Relaxed structures from a DFT study of the etch step (*O)2SiF2 + H2O(g) → (*O)SiF2(OH) + *OH (H2O breaking the Si-O back bond) on amorphous SiO2 with 4.1 OH per nm²

They can include metastable forms and reference structures, such as a clean host or a free molecule. Learned potentials proposed many of the starting structures, and made any amorphous part.

A slab (F2H12O59Si29), relaxed in r2SCAN+rVV10 with the first 34 atoms held:
102
Lattice="12.0481 0 0 -0.1842 12.0409 0 0 0 25" pbc="T T F"
H 6.495 8.504 6
H 1.397 2.37 6.221
H 5.891 4.253 6.189
H 11.44 11.547 6.235
O 0.269 11.591 6.618
O 0.771 2.226 6.933
O 8.161 3.645 7.092
H 10.633 4.226 7.212
Si 6.606 3.958 7.436
Si 6.571 8.685 7.449
Si 0.771 0.764 7.654
O 7.192 10.182 7.744
H 2.94 4.14 7.884
Si 9.444 3.98 8.027
O 5.941 2.668 8.148
O 7.549 7.546 8.092
O 5.076 8.57 8.086
O 2.237 0.405 8.21
O 6.488 5.182 8.481
O 9.145 0.083 8.704
O 11.695 0.874 8.784
O 9.067 5.368 8.81
O 3.884 10.753 8.875
O 9.703 2.679 8.951
Si 7.654 6.183 8.968
Si 7.948 10.878 9.001
Si 3.326 0.06 9.347
Si 10.2 1.178 9.301
Si 4.285 9.267 9.312
O 8.806 9.659 9.647
O 2.968 8.441 9.835
O 6.863 11.426 10.101
O 5.329 9.28 10.562
O 2.308 11.819 10.685
Si 3.011 4.3 9.333
O 3.002 5.894 9.482
O 4.471 1.165 9.659
Si 5.36 2.517 9.664
O 4.383 3.75 9.987
O 1.804 3.593 10.154
O 7.279 6.487 10.493
Si 2.834 7.03 10.589
O 6.535 2.632 10.794
O 10.348 1.114 10.902
Si 9.175 9.469 11.226
O 1.384 6.799 11.291
O 11.722 3.305 11.543
O 10.661 9.981 11.523
O 4.112 7.05 11.6
Si 1.294 3.323 11.67
O 8.981 7.953 11.746
Si 7.099 11.511 11.71
O 9.047 3.223 11.774
Si 10.459 2.378 11.912
Si 7.639 7.066 11.945
Si 4.97 8.404 11.93
O 7.991 0.88 12.018
Si 7.612 2.442 11.989
Si 1.993 0.285 12.135
O 8.144 10.354 12.102
O 1.928 1.92 12.212
O 0.313 11.787 12.344
O 6.395 7.921 12.543
O 1.684 4.586 12.641
H 8.538 5.151 12.684
O 5.86 11.414 12.739
Si 1.159 6.131 12.762
Si 11.416 10.583 12.82
O 4.025 9.289 12.884
O 7.904 5.827 12.963
O 2.74 11.626 13.258
O 10.716 1.849 13.402
O 11.697 6.14 13.397
O 0.225 9.339 13.393
O 7.154 2.823 13.492
O 1.948 7.19 13.72
O 10.354 11.245 13.872
Si 3.387 10.314 13.971
Si 1.177 8.479 14.389
Si 5.951 11.389 14.404
Si 10.307 0.71 14.479
H 7.425 5.63 14.614
H 8.007 10.48 14.563
O 8.758 1.004 14.817
Si 7.42 1.941 14.867
O 2.309 9.51 14.885
O 7.114 10.398 14.908
O 4.556 10.801 14.948
O 6.224 0.861 14.953
Si 11.376 6.467 14.978
O 9.806 6.797 15.148
O 0.176 7.785 15.464
O 7.461 5.616 15.594
O 11.26 0.781 15.778
O 11.805 5.144 15.808
H 7.371 3.876 16.009
O 7.482 2.916 16.127
Si 8.617 6.556 16.209
H 11.228 1.566 16.328
F 8.057 7.946 16.663
H 11.885 5.214 16.762
F 9.19 5.847 17.494

A slab (F2H12O59Si29), relaxed in r2SCAN+rVV10 with the first 34 atoms held:
102
Lattice="12.0481 0 0 -0.1842 12.0409 0 0 0 25" pbc="T T F"
H 6.495 8.504 6
H 1.397 2.37 6.221
H 5.891 4.253 6.189
H 11.44 11.547 6.236
O 0.269 11.59 6.618
O 0.771 2.226 6.933
O 8.161 3.645 7.092
H 10.634 4.226 7.212
Si 6.606 3.958 7.436
Si 6.571 8.685 7.449
Si 0.771 0.764 7.654
O 7.192 10.182 7.744
H 2.94 4.14 7.884
Si 9.444 3.98 8.027
O 5.941 2.668 8.148
O 7.549 7.546 8.092
O 5.076 8.57 8.086
O 2.237 0.405 8.21
O 6.488 5.182 8.481
O 9.145 0.083 8.704
O 11.695 0.874 8.784
O 9.067 5.368 8.81
O 3.884 10.753 8.875
O 9.703 2.679 8.951
Si 7.654 6.183 8.968
Si 7.948 10.878 9
Si 3.326 0.06 9.346
Si 10.2 1.178 9.301
Si 4.285 9.267 9.312
O 8.806 9.659 9.647
O 2.968 8.441 9.835
O 6.863 11.426 10.101
O 5.329 9.28 10.562
O 2.308 11.819 10.685
Si 3.009 4.299 9.333
O 3.001 5.894 9.48
O 4.471 1.165 9.659
Si 5.36 2.517 9.663
O 4.38 3.749 9.987
O 1.801 3.597 10.157
O 7.264 6.497 10.486
Si 2.835 7.029 10.587
O 6.537 2.634 10.788
O 10.335 1.107 10.903
Si 9.179 9.471 11.225
O 1.386 6.8 11.291
O 11.719 3.292 11.541
O 10.664 9.983 11.522
O 4.117 7.045 11.595
Si 1.288 3.32 11.672
O 8.986 7.949 11.738
Si 7.099 11.501 11.717
O 9.045 3.216 11.779
Si 10.456 2.366 11.921
Si 7.642 7.068 11.934
Si 4.972 8.4 11.927
O 7.963 0.881 12.044
Si 7.604 2.447 11.993
Si 1.993 0.285 12.134
O 8.142 10.344 12.092
O 1.933 1.921 12.213
O 0.316 11.788 12.34
O 1.669 4.587 12.646
H 8.53 5.126 12.62
O 6.398 7.919 12.553
O 5.859 11.375 12.747
Si 1.149 6.133 12.76
Si 11.403 10.597 12.824
O 7.917 5.811 12.929
O 4.021 9.274 12.887
O 2.745 11.624 13.255
O 10.721 1.84 13.407
O 11.683 6.149 13.39
O 0.214 9.351 13.401
O 7.134 2.869 13.482
O 1.934 7.192 13.722
O 10.349 11.266 13.866
Si 3.385 10.309 13.965
Si 1.167 8.486 14.387
Si 5.945 11.414 14.41
Si 10.267 0.712 14.49
H 7.429 5.537 14.537
O 8.744 1.108 14.832
O 6.186 0.898 14.908
Si 7.379 1.986 14.861
O 2.308 9.506 14.884
O 4.561 10.781 14.946
Si 11.336 6.499 14.958
O 7.229 10.628 14.965
O 9.771 6.886 15.071
H 7.232 9.68 15.118
O 7.465 5.593 15.518
O 0.167 7.786 15.465
O 11.203 0.772 15.806
O 11.673 5.177 15.831
H 7.317 3.905 16.022
Si 8.496 6.717 16.028
O 7.359 2.942 16.14
F 7.77 8.12 16.093
H 11.077 1.506 16.41
H 11.896 5.288 16.757
F 8.934 6.36 17.493
